Relaxed structures: Pnma SrCO3(100) on P4bm Ba2TiSi2O8(100)

1 cell of SrCO3(100) on 1 of Ba2TiSi2O8(100), with [010] along [001]; the film is strained by +1.5% and +1.0% in the plane and −1.3% along its normal. The learned potential PET-MAD placed the film on the substrate, for up to three pairs of terminations. DFT then relaxed up to 6 Å on each side of the interface, with the rest of the substrate held and the rest of the film rigid, and the same atoms of each slab alone.

The interface (10 Ba, 14 C, 82 O, 10 Si, 14 Sr and 5 Ti atoms), relaxed in r2SCAN+rVV10:
135
Lattice="5.1564 0 0 0 8.5344 0 0 0 56" pbc="T T F"
O 2.986 4.751 7.111
Ba 5.014 3.492 7.85
Si 2.449 5.61 8.337
O 0.863 5.601 8.536
O 3.02 7.144 8.618
Ti 2.59 0.077 9.693
O 3.157 1.969 9.691
O 3.089 4.696 9.681
O 0.936 0.11 9.975
O 0.938 3.299 10.455
Si 2.534 3.327 10.454
Ba 0.015 5.88 10.942
O 3.285 7.959 11.308
O 3.176 3.444 11.956
Ba 0.011 1.587 12.258
Si 2.621 7.442 12.716
O 1.043 7.458 12.77
O 3.326 6.033 13.102
O 3.251 0 13.761
O 1.063 4.267 13.761
Ti 2.764 4.267 13.761
O 3.326 2.501 14.42
O 1.052 1.073 14.834
Si 2.644 1.093 14.854
Ba 5.144 7.056 15.239
O 3.326 4.926 15.527
O 3.326 0.659 16.262
Ba 5.144 2.789 16.55
Si 2.644 5.36 16.935
O 1.052 5.341 16.954
O 3.326 6.768 17.369
O 1.063 0 18.028
Ti 2.764 0 18.028
O 3.251 4.267 18.028
O 3.326 1.766 18.687
O 1.052 3.194 19.102
Si 2.644 3.174 19.121
Ba 5.144 5.745 19.506
O 3.326 7.875 19.794
O 3.326 3.608 20.529
Ba 5.144 1.478 20.817
Si 2.644 7.441 21.202
O 1.052 7.461 21.222
O 3.326 6.033 21.636
O 3.251 0 22.295
O 1.063 4.267 22.295
Ti 2.764 4.267 22.295
O 3.326 2.501 22.954
O 1.058 1.063 23.385
Si 2.646 1.092 23.387
Ba 5.141 7.012 23.736
O 3.273 5.003 24.036
O 3.331 0.621 24.796
Ba 0.015 2.683 25.216
O 1.002 5.328 25.491
Si 2.596 5.319 25.472
O 3.301 6.692 26.024
O 3.149 4.107 26.442
O 1.104 8.485 26.482
Ti 2.784 8.527 26.547
O 3.312 1.707 27.286
Si 2.61 3.131 27.716
O 1.014 3.153 27.762
Ba 5.034 5.645 27.907
O 3.348 7.857 28.494
O 3.392 3.742 28.98
C 2.237 7.982 29.229
O 1.588 6.909 29.486
O 1.89 0.591 29.616
Sr 4.627 1.487 29.697
Sr 2.465 5.01 30.86
O 0.97 3.081 31.32
O 5.054 5.047 31.327
C 5.042 3.753 31.458
O 3.937 3.137 31.638
O 3.616 0.073 32.136
C 2.519 7.996 32.416
O 1.427 0.089 32.623
O 2.537 6.7 32.571
Sr 2.444 2.243 33.418
Sr 5.081 6.699 33.409
O 1.023 4.356 34.244
C 5.055 3.719 34.339
O 3.947 4.372 34.345
O 5.053 2.431 34.366
O 1.363 7.436 35.402
O 3.614 7.435 35.401
C 2.488 8.069 35.402
O 2.491 0.813 35.464
Sr 2.489 5.169 36.308
Sr 5.067 0.9 36.379
O 5.067 5.081 37.223
O 1.036 3.17 37.283
O 3.941 3.168 37.282
C 5.066 3.804 37.283
O 1.36 0.049 38.326
O 3.613 0.047 38.325
C 2.486 7.948 38.321
O 2.489 6.67 38.377
Sr 2.488 2.312 39.225
Sr 5.066 6.58 39.296
O 5.066 2.401 40.146
C 5.067 3.679 40.202
O 1.036 4.313 40.199
O 3.941 4.312 40.199
O 1.363 7.436 41.239
O 3.614 7.435 41.238
C 2.488 8.069 41.239
O 2.491 0.813 41.301
Sr 2.489 5.169 42.144
Sr 5.067 0.9 42.216
O 1.036 3.17 43.12
O 3.941 3.168 43.119
C 5.066 3.804 43.12
O 5.067 5.081 43.06
O 1.371 0.048 44.204
O 3.603 0.047 44.201
O 2.487 6.652 44.248
C 2.487 7.935 44.198
Sr 2.488 2.314 45.046
Sr 5.068 6.566 45.185
O 5.069 2.394 45.895
C 5.068 3.683 45.985
O 1.026 4.322 45.988
O 3.952 4.319 45.994
O 2.491 0.782 47.138
O 1.373 7.39 47.218
O 3.604 7.387 47.214
C 2.489 8.026 47.169
Sr 5.066 0.986 47.883
Sr 2.49 4.971 48.058
O 1.026 3.049 48.81
O 3.961 3.053 48.829
C 5.073 3.709 48.868
O 5.077 4.991 48.868

The strained slab of Pnma SrCO3(100) alone (14 C, 42 O and 14 Sr atoms), relaxed in r2SCAN+rVV10:
70
Lattice="5.1564 0 0 0 8.5344 0 0 0 33.6" pbc="T T F"
O 2.509 0.749 7.201
C 2.508 8 7.207
O 1.395 7.341 7.251
O 3.62 7.339 7.256
Sr 5.085 0.719 8.016
Sr 2.506 5.277 8.171
O 1.045 3.138 8.853
O 3.966 3.139 8.852
C 5.084 3.776 8.896
O 5.084 5.069 8.928
O 1.389 0.067 10.076
O 3.622 0.067 10.077
C 2.506 7.963 10.085
O 2.506 6.673 10.176
Sr 2.505 2.318 10.872
Sr 5.083 6.598 11.016
O 5.083 2.4 11.816
C 5.083 3.685 11.87
O 1.044 4.332 11.869
O 3.966 4.332 11.868
O 1.379 7.454 12.941
O 3.629 7.454 12.94
C 2.504 8.088 12.941
O 2.507 0.832 13.003
Sr 2.505 5.188 13.847
Sr 5.082 0.919 13.918
O 1.052 3.188 14.822
O 3.957 3.186 14.821
C 5.082 3.822 14.823
O 5.083 5.099 14.762
O 1.376 0.067 15.865
O 3.629 0.065 15.864
O 2.504 6.688 15.916
C 2.502 7.966 15.861
Sr 2.504 2.331 16.764
Sr 5.082 6.599 16.835
O 5.082 2.419 17.685
C 5.082 3.698 17.741
O 1.052 4.331 17.738
O 3.957 4.331 17.738
O 2.507 0.832 18.84
O 1.379 7.454 18.778
O 3.629 7.454 18.777
C 2.504 8.088 18.778
Sr 2.505 5.188 19.684
Sr 5.082 0.919 19.755
O 5.083 5.099 20.599
O 1.052 3.188 20.659
O 3.957 3.186 20.658
C 5.082 3.822 20.659
O 1.387 0.066 21.744
O 3.619 0.066 21.74
C 2.503 7.953 21.737
O 2.502 6.67 21.787
Sr 2.503 2.332 22.585
Sr 5.084 6.585 22.724
O 5.084 2.412 23.434
C 5.083 3.701 23.524
O 1.042 4.34 23.527
O 3.968 4.338 23.533
O 2.507 0.8 24.677
C 2.505 8.044 24.708
O 1.388 7.409 24.758
O 3.62 7.406 24.753
Sr 5.081 1.005 25.422
Sr 2.506 4.989 25.597
O 1.042 3.067 26.349
O 3.976 3.071 26.368
C 5.089 3.727 26.407
O 5.092 5.009 26.407
